Relaxed crystal structures

SrBeF4 (P21/c), relaxed in r2SCAN:
{"group": "P2_1/n", "cell": {"a": 6.799, "b": 7.063, "c": 6.498, "beta": 103.2}, "sites": [["Sr", "4e", 0.2785, 0.1596, 0.1002], ["Be", "4e", 0.3054, 0.1651, 0.6129], ["F", "4e", 0.2517, 0.0073, 0.4441], ["F", "4e", 0.3836, 0.3341, 0.4967], ["F", "4e", 0.4788, 0.1111, 0.8045], ["F", "4e", 0.1277, 0.2168, 0.712]]}

SrBeF4 (Pna21), relaxed in r2SCAN:
{"group": "Pna2_1", "cell": {"a": 8.393, "b": 6.676, "c": 5.204}, "sites": [["Sr", "4a", 0.1866, 0.1564, 0], ["Be", "4a", 0.0509, 0.6873, 0.0393], ["F", "4a", 0.0753, 0.7868, 0.7749], ["F", "4a", 0.0784, 0.8488, 0.2549], ["F", "4a", 0.1218, 0.3804, 0.5778], ["F", "4a", 0.1755, 0.5224, 0.0854]]}

Sr2ZnBeF8 (P21), relaxed in r2SCAN:
{"group": "P2_1", "cell": {"a": 7.321, "b": 7.201, "c": 6.744, "beta": 112.52}, "sites": [["Sr", "2a", 0.0298, 0.158, 0.8674], ["Sr", "2a", 0.4278, 0.8677, 0.6197], ["Be", "2a", 0.0726, 0.1817, 0.3742], ["Zn", "2a", 0.501, 0.8377, 0.158], ["F", "2a", 0.0725, 0.9954, 0.2535], ["F", "2a", 0.084, 0.3344, 0.218], ["F", "2a", 0.2705, 0.1918, 0.5816], ["F", "2a", 0.9047, 0.1966, 0.4585], ["F", "2a", 0.5029, 0.0379, 0.3457], ["F", "2a", 0.3354, 0.6742, 0.2472], ["F", "2a", 0.2975, 0.9408, 0.8968], ["F", "2a", 0.6641, 0.8286, 0.997]]}
